Relaxed structures from a DFT study of these cases:
- W in place of one N atom in the top plane of the N-terminated ε-TaN(10-11) surface
- W in place of one N atom 0.8 Å below the N-terminated ε-TaN(10-11) surface
- W in place of one N atom 4.8 Å below the N-terminated ε-TaN(10-11) surface

They can include metastable forms, forms that only their symmetry keeps from distorting, and reference structures, such as a clean host or a free molecule. Many lattices were held, and may come from another functional. Learned potentials proposed many of the starting structures, and made any amorphous part.

A slab (44 N, 45 Ta and 1 W atoms), relaxed in rev-vdW-DF2 with the first 33 atoms held:
90
Lattice="9.488 0 0 -3.4012 8.8574 0 0 0 25.2" pbc="T T F"
N 0.359 2.33 5.5
N 5.551 5.282 5.5
N 1.255 8.235 5.5
Ta 6.535 0.306 6.053
Ta 2.239 3.258 6.053
Ta -2.057 6.211 6.053
Ta 0.359 0.523 6.462
N 7.238 2.316 6.462
Ta 5.551 3.475 6.462
N 2.942 5.268 6.462
Ta 1.254 6.428 6.462
N -1.355 8.221 6.462
Ta 3.671 0.74 6.87
Ta -0.625 3.692 6.87
Ta 4.566 6.645 6.87
N 3.864 2.828 7.423
N -0.433 5.78 7.423
N 4.759 8.732 7.423
N 5.551 0.68 7.949
N 1.254 3.633 7.949
N 6.446 6.585 7.949
Ta 7.431 1.608 8.502
Ta 3.134 4.561 8.502
Ta -1.162 7.513 8.502
N 2.942 0.666 8.91
Ta 1.254 1.825 8.91
N -1.355 3.619 8.91
Ta 6.446 4.778 8.91
N 3.837 6.571 8.91
Ta 2.15 7.73 8.91
Ta 4.566 2.043 9.318
Ta 0.27 4.995 9.318
Ta 5.462 7.948 9.318
N -0.431 1.182 9.872
N 4.764 4.13 9.878
N 0.467 7.082 9.88
N 6.445 1.983 10.406
N 2.147 4.928 10.408
N -2.143 7.884 10.4
Ta 4.027 5.862 10.946
Ta 8.329 2.92 10.959
Ta -0.261 8.822 10.95
Ta 6.442 0.176 11.355
N 3.841 1.975 11.369
Ta 2.152 3.126 11.37
N -0.456 4.921 11.381
Ta -2.138 6.082 11.363
N 4.726 7.878 11.352
Ta 0.279 0.403 11.752
Ta 5.47 3.357 11.783
Ta 1.163 6.293 11.783
N 0.469 2.488 12.334
N 5.664 5.439 12.322
N 1.36 8.387 12.325
N 2.16 0.336 12.847
N 7.349 3.3 12.867
N 3.039 6.219 12.852
Ta 4.045 1.274 13.416
Ta 4.917 7.161 13.376
Ta -0.262 4.209 13.456
N 9.024 0.326 13.728
Ta 7.357 1.483 13.798
N 4.751 3.29 13.821
Ta 3.042 4.414 13.832
N 0.44 6.202 13.834
Ta -1.236 7.382 13.809
Ta 1.176 1.669 14.239
Ta 2.057 7.587 14.227
Ta 6.369 4.681 14.259
N 6.525 6.766 14.729
N 5.665 0.836 14.757
N 1.35 3.749 14.807
N 3.076 1.612 15.287
N 3.904 7.475 15.271
N -1.247 4.555 15.377
Ta 5.745 8.525 15.772
Ta 4.99 2.659 15.891
Ta 0.671 5.569 15.937
Ta 8.211 2.675 16.243
Ta -0.336 8.614 16.208
N 5.634 4.687 16.303
Ta 3.861 5.641 16.252
N 1.422 7.528 16.33
N 0.471 1.573 16.378
Ta 6.366 0.129 16.549
Ta 2.13 2.983 16.617
Ta -2.239 6.211 16.579
N 6.54 2.056 17.12
N 2.236 4.909 17.156
W 1.122 0.004 17.796

A slab (44 N, 45 Ta and 1 W atoms), relaxed in rev-vdW-DF2 with the first 33 atoms held:
90
Lattice="9.488 0 0 -3.4012 8.8574 0 0 0 25.2" pbc="T T F"
N 0.359 2.33 5.5
N 5.551 5.282 5.5
N 1.255 8.235 5.5
Ta 6.535 0.306 6.053
Ta 2.239 3.258 6.053
Ta -2.057 6.211 6.053
Ta 0.359 0.523 6.462
N 7.238 2.316 6.462
Ta 5.551 3.475 6.462
N 2.942 5.268 6.462
Ta 1.254 6.428 6.462
N -1.355 8.221 6.462
Ta 3.671 0.74 6.87
Ta -0.625 3.692 6.87
Ta 4.566 6.645 6.87
N 3.864 2.828 7.423
N -0.433 5.78 7.423
N 4.759 8.732 7.423
N 5.551 0.68 7.949
N 1.254 3.633 7.949
N 6.446 6.585 7.949
Ta 7.431 1.608 8.502
Ta 3.134 4.561 8.502
Ta -1.162 7.513 8.502
N 2.942 0.666 8.91
Ta 1.254 1.825 8.91
N -1.355 3.619 8.91
Ta 6.446 4.778 8.91
N 3.837 6.571 8.91
Ta 2.15 7.73 8.91
Ta 4.566 2.043 9.318
Ta 0.27 4.995 9.318
Ta 5.462 7.948 9.318
N -0.43 1.178 9.879
N 4.764 4.133 9.879
N 0.467 7.082 9.874
N 6.447 1.983 10.403
N 2.153 4.933 10.405
N -2.152 7.88 10.408
Ta 8.327 2.92 10.949
Ta -0.27 8.815 10.943
Ta 4.039 5.87 10.962
Ta 6.457 0.177 11.354
N 3.836 1.967 11.354
Ta 2.154 3.128 11.354
N -0.46 4.933 11.361
Ta -2.153 6.077 11.371
N 4.735 7.874 11.384
Ta 0.263 0.394 11.779
Ta 5.47 3.35 11.775
Ta 1.179 6.307 11.772
N 0.465 2.489 12.314
N 1.373 8.388 12.311
N 5.658 5.434 12.35
N 2.136 0.325 12.841
N 7.35 3.3 12.854
N 3.063 6.238 12.864
Ta 4.015 1.239 13.381
Ta -0.251 4.233 13.403
Ta 4.943 7.162 13.465
N 9.024 0.32 13.834
Ta 7.344 1.491 13.811
N 4.74 3.234 13.771
Ta 3.079 4.421 13.807
N 0.454 6.246 13.794
Ta -1.248 7.382 13.813
Ta 1.136 1.709 14.223
Ta 2.085 7.607 14.232
Ta 6.356 4.627 14.294
N 5.642 0.804 14.71
N 1.372 3.798 14.735
N 6.544 6.725 14.809
N 2.985 1.583 15.256
N -1.195 4.609 15.251
N 3.976 7.524 15.393
Ta 4.85 2.559 15.792
Ta 0.714 5.626 15.871
Ta 5.866 8.591 15.934
Ta 8.109 2.797 16.233
Ta -0.402 8.62 16.217
N 0.409 1.755 16.282
Ta 3.895 5.59 16.256
N 1.366 7.606 16.289
Ta 2.074 3.097 16.534
Ta 6.335 0.231 16.558
Ta -2.071 6.04 16.581
N 2.221 5.001 17.125
N -2.053 8.008 17.136
N 6.405 2.165 17.229
W 5.833 4.205 17.48

A slab (44 N, 45 Ta and 1 W atoms), relaxed in rev-vdW-DF2 with the first 33 atoms held:
90
Lattice="9.488 0 0 -3.4012 8.8574 0 0 0 25.2" pbc="T T F"
N 0.359 2.33 5.5
N 5.551 5.282 5.5
N 1.255 8.235 5.5
Ta 6.535 0.306 6.053
Ta 2.239 3.258 6.053
Ta -2.057 6.211 6.053
Ta 0.359 0.523 6.462
N 7.238 2.316 6.462
Ta 5.551 3.475 6.462
N 2.942 5.268 6.462
Ta 1.254 6.428 6.462
N -1.355 8.221 6.462
Ta 3.671 0.74 6.87
Ta -0.625 3.692 6.87
Ta 4.566 6.645 6.87
N 3.864 2.828 7.423
N -0.433 5.78 7.423
N 4.759 8.732 7.423
N 5.551 0.68 7.949
N 1.254 3.633 7.949
N 6.446 6.585 7.949
Ta 7.431 1.608 8.502
Ta 3.134 4.561 8.502
Ta -1.162 7.513 8.502
N 2.942 0.666 8.91
Ta 1.254 1.825 8.91
N -1.355 3.619 8.91
Ta 6.446 4.778 8.91
N 3.837 6.571 8.91
Ta 2.15 7.73 8.91
Ta 4.566 2.043 9.318
Ta 0.27 4.995 9.318
Ta 5.462 7.948 9.318
N -0.424 1.178 9.882
N 4.759 4.128 9.874
N 0.467 7.087 9.875
N 6.451 1.98 10.403
N 2.145 4.936 10.404
N -2.145 7.883 10.411
Ta 4.024 5.867 10.94
Ta 8.338 2.917 10.953
Ta -0.265 8.821 10.957
Ta 6.466 0.181 11.364
N 3.833 1.972 11.374
Ta 2.151 3.133 11.364
N -0.462 4.931 11.368
Ta -2.157 6.081 11.379
N 4.743 7.875 11.359
Ta 0.287 0.39 11.786
Ta 5.462 3.342 11.766
Ta 1.157 6.312 11.772
N 0.478 2.486 12.338
N 5.624 5.411 12.278
N 1.367 8.411 12.314
N 7.364 3.283 12.845
N 3.039 6.256 12.835
N 2.168 0.311 12.881
Ta 4.03 1.274 13.438
Ta -0.258 4.239 13.419
Ta 4.946 7.152 13.398
N 9.079 0.287 13.829
Ta 7.388 1.48 13.801
N 4.73 3.283 13.8
Ta 3.048 4.451 13.803
N 0.401 6.271 13.812
Ta -1.333 7.371 13.868
Ta 6.361 4.671 14.162
Ta 2.072 7.64 14.195
Ta 1.188 1.691 14.26
N 5.686 0.885 14.742
N 1.369 3.816 14.785
N 3.95 7.566 15.24
N -1.269 4.609 15.254
N 3.07 1.581 15.372
Ta 4.972 2.693 15.867
Ta 0.694 5.637 15.915
Ta 5.761 8.559 15.875
N 5.633 4.659 16.179
Ta 3.948 5.733 16.193
N 1.363 7.653 16.18
Ta -0.509 8.464 16.233
Ta 8.242 2.809 16.328
N 0.47 1.632 16.352
Ta 6.404 0.204 16.544
W -2.328 6.061 16.466
Ta 2.108 3.1 16.582
N 6.525 2.091 17.129
N 2.315 5.019 17.112
N -0.592 6.748 17.539
Ta -0.903 5.06 18.314

A slab (44 N, 45 Ta and 1 W atoms), relaxed in rev-vdW-DF2 with the first 33 atoms held:
90
Lattice="9.488 0 0 -3.4012 8.8574 0 0 0 25.2" pbc="T T F"
N 0.359 2.33 5.5
N 5.551 5.282 5.5
N 1.255 8.235 5.5
Ta 6.535 0.306 6.053
Ta 2.239 3.258 6.053
Ta -2.057 6.211 6.053
Ta 0.359 0.523 6.462
N 7.238 2.316 6.462
Ta 5.551 3.475 6.462
N 2.942 5.268 6.462
Ta 1.254 6.428 6.462
N -1.355 8.221 6.462
Ta 3.671 0.74 6.87
Ta -0.625 3.692 6.87
Ta 4.566 6.645 6.87
N 3.864 2.828 7.423
N -0.433 5.78 7.423
N 4.759 8.732 7.423
N 5.551 0.68 7.949
N 1.254 3.633 7.949
N 6.446 6.585 7.949
Ta 7.431 1.608 8.502
Ta 3.134 4.561 8.502
Ta -1.162 7.513 8.502
N 2.942 0.666 8.91
Ta 1.254 1.825 8.91
N -1.355 3.619 8.91
Ta 6.446 4.778 8.91
N 3.837 6.571 8.91
Ta 2.15 7.73 8.91
Ta 4.566 2.043 9.318
Ta 0.27 4.995 9.318
Ta 5.462 7.948 9.318
N -0.426 1.177 9.88
N 4.761 4.13 9.874
N 0.466 7.086 9.876
N 6.451 1.977 10.402
N 2.145 4.938 10.408
N -2.143 7.883 10.408
Ta 4.029 5.868 10.947
Ta 8.335 2.917 10.95
Ta -0.263 8.823 10.952
Ta 6.465 0.174 11.359
N 3.834 1.979 11.365
Ta 2.146 3.133 11.361
N -0.463 4.934 11.374
Ta -2.154 6.082 11.379
N 4.747 7.866 11.37
Ta 0.283 0.385 11.774
Ta 5.47 3.349 11.767
Ta 1.155 6.314 11.78
N 0.468 2.485 12.324
N 5.641 5.414 12.3
N 1.368 8.407 12.313
N 7.37 3.269 12.833
N 3.038 6.253 12.847
N 2.159 0.336 12.861
Ta 4.038 1.286 13.415
Ta -0.261 4.226 13.438
Ta 4.945 7.136 13.423
N 9.062 0.275 13.797
Ta 7.389 1.465 13.78
N 4.733 3.286 13.788
Ta 3.045 4.45 13.805
N 0.393 6.273 13.82
Ta -1.324 7.393 13.867
Ta 1.173 1.698 14.227
Ta 6.395 4.637 14.184
Ta 2.044 7.643 14.221
N 5.686 0.88 14.735
N 1.34 3.808 14.8
N 3.072 1.688 15.284
N 3.942 7.542 15.263
N -1.221 4.575 15.376
W 5.766 8.634 15.837
Ta 5.006 2.714 15.853
Ta 0.678 5.699 15.879
N 5.672 4.704 16.23
Ta 3.919 5.696 16.179
Ta -0.493 8.723 16.236
Ta 8.286 2.67 16.286
N 1.299 7.704 16.259
Ta -2.329 6.238 16.35
Ta 6.414 0.181 16.521
Ta 2.14 3.12 16.588
N 6.567 2.102 17.086
N 2.238 5.104 17.081
N -2.214 8.055 17.267
N 0.262 2.884 17.64
Ta 0.724 1.021 17.967

A slab (44 N, 45 Ta and 1 W atoms), relaxed in rev-vdW-DF2 with the first 33 atoms held:
90
Lattice="9.488 0 0 -3.4012 8.8574 0 0 0 25.2" pbc="T T F"
N 0.359 2.33 5.5
N 5.551 5.282 5.5
N 1.255 8.235 5.5
Ta 6.535 0.306 6.053
Ta 2.239 3.258 6.053
Ta -2.057 6.211 6.053
Ta 0.359 0.523 6.462
N 7.238 2.316 6.462
Ta 5.551 3.475 6.462
N 2.942 5.268 6.462
Ta 1.254 6.428 6.462
N -1.355 8.221 6.462
Ta 3.671 0.74 6.87
Ta -0.625 3.692 6.87
Ta 4.566 6.645 6.87
N 3.864 2.828 7.423
N -0.433 5.78 7.423
N 4.759 8.732 7.423
N 5.551 0.68 7.949
N 1.254 3.633 7.949
N 6.446 6.585 7.949
Ta 7.431 1.608 8.502
Ta 3.134 4.561 8.502
Ta -1.162 7.513 8.502
N 2.942 0.666 8.91
Ta 1.254 1.825 8.91
N -1.355 3.619 8.91
Ta 6.446 4.778 8.91
N 3.837 6.571 8.91
Ta 2.15 7.73 8.91
Ta 4.566 2.043 9.318
Ta 0.27 4.995 9.318
Ta 5.462 7.948 9.318
N -0.431 1.157 9.895
N 4.747 4.125 9.906
N 0.445 7.11 9.892
N 6.473 1.973 10.421
N 2.128 5.113 10.352
N -2.173 7.882 10.413
Ta -1.101 2.909 11.005
Ta 2.454 3.227 10.956
Ta 4.01 5.889 10.966
Ta -0.311 8.818 10.984
Ta 6.402 0.177 11.399
N 3.948 1.891 11.374
N -0.52 4.947 11.393
Ta -2.201 6.087 11.391
N 4.657 7.848 11.404
Ta 0.192 0.289 11.844
Ta 5.478 3.312 11.807
Ta 1.088 6.309 11.806
N 5.605 5.405 12.367
N 1.301 8.38 12.368
W 1.253 2.565 12.802
N 2.04 0.397 12.924
N 7.298 3.268 12.902
N 2.959 6.203 12.883
Ta 3.952 1.234 13.485
Ta -0.478 4.319 13.532
Ta 4.832 7.091 13.491
N 8.92 0.139 13.945
Ta 7.335 1.444 13.895
N 4.652 3.222 13.861
Ta 2.993 4.402 13.864
N 0.358 6.231 13.871
Ta -1.35 7.377 13.891
Ta 6.244 4.586 14.303
Ta 1.966 7.576 14.281
N 5.596 0.809 14.814
Ta 0.968 1.301 14.801
N 1.275 3.656 14.821
N 6.455 6.651 14.864
N 3.8 7.42 15.365
N 2.987 1.496 15.545
N -1.363 4.473 15.466
Ta 0.574 5.545 15.944
Ta 4.856 2.577 15.975
Ta 5.642 8.343 16.13
Ta 3.789 5.606 16.311
Ta 8.069 2.622 16.39
N 5.515 4.549 16.365
N 1.243 7.53 16.352
Ta -0.552 8.453 16.388
Ta 6.249 0.072 16.639
Ta 1.993 3.086 16.711
Ta 7.144 5.932 16.668
N 0.343 1.703 16.759
N 6.381 1.966 17.236
N 2.121 4.979 17.221
N -2.217 7.801 17.306

A slab (44 N, 45 Ta and 1 W atoms), relaxed in rev-vdW-DF2 with the first 33 atoms held:
90
Lattice="9.488 0 0 -3.4012 8.8574 0 0 0 25.2" pbc="T T F"
N 0.359 2.33 5.5
N 5.551 5.282 5.5
N 1.255 8.235 5.5
Ta 6.535 0.306 6.053
Ta 2.239 3.258 6.053
Ta -2.057 6.211 6.053
Ta 0.359 0.523 6.462
N 7.238 2.316 6.462
Ta 5.551 3.475 6.462
N 2.942 5.268 6.462
Ta 1.254 6.428 6.462
N -1.355 8.221 6.462
Ta 3.671 0.74 6.87
Ta -0.625 3.692 6.87
Ta 4.566 6.645 6.87
N 3.864 2.828 7.423
N -0.433 5.78 7.423
N 4.759 8.732 7.423
N 5.551 0.68 7.949
N 1.254 3.633 7.949
N 6.446 6.585 7.949
Ta 7.431 1.608 8.502
Ta 3.134 4.561 8.502
Ta -1.162 7.513 8.502
N 2.942 0.666 8.91
Ta 1.254 1.825 8.91
N -1.355 3.619 8.91
Ta 6.446 4.778 8.91
N 3.837 6.571 8.91
Ta 2.15 7.73 8.91
Ta 4.566 2.043 9.318
Ta 0.27 4.995 9.318
Ta 5.462 7.948 9.318
N -0.443 1.163 9.857
N 4.763 4.139 9.869
N 0.47 7.091 9.885
N 6.45 1.997 10.403
N 2.149 4.92 10.417
N -2.135 7.882 10.384
Ta 8.36 2.911 10.965
Ta 4.023 5.867 10.951
Ta -0.275 8.84 10.963
N 3.807 2.022 11.33
Ta -2.13 6.084 11.349
N 4.723 7.876 11.348
Ta 6.453 0.195 11.357
Ta 2.096 3.119 11.403
N -0.427 4.912 11.366
Ta 0.296 0.379 11.744
Ta 5.474 3.379 11.764
Ta 1.182 6.315 11.785
N 5.659 5.454 12.316
N 1.368 8.406 12.319
N 7.361 3.346 12.82
N 2.14 0.411 12.934
N 3.046 6.251 12.869
Ta 4.126 1.314 13.363
Ta -0.293 4.341 13.441
Ta 4.925 7.19 13.393
N 9.057 0.35 13.74
Ta -1.271 7.345 13.73
Ta 7.394 1.527 13.769
N 4.765 3.279 13.834
Ta 3.036 4.421 13.825
W 0.944 2.025 13.892
N 0.458 6.304 13.856
Ta 6.351 4.669 14.238
Ta 2.066 7.655 14.251
N 6.554 6.749 14.737
N 5.685 0.895 14.799
N 1.316 3.908 14.797
N 3.957 7.537 15.227
N -1.245 4.622 15.341
Ta 2.481 0.597 15.441
Ta 5.856 8.577 15.816
Ta 4.958 2.617 15.906
Ta 0.678 5.638 15.933
N 0.62 1.647 16.082
Ta 8.331 2.726 16.168
Ta 3.917 5.72 16.223
N 5.625 4.646 16.283
N 1.529 7.622 16.441
Ta 2.144 3.124 16.543
Ta -2.185 6.104 16.548
Ta 6.555 0.174 16.553
N 3.512 1.414 17.147
N 6.686 2.075 17.084
N -1.978 8.09 17.063
N 2.303 5.002 17.159
Ta -0.016 8.249 17.509
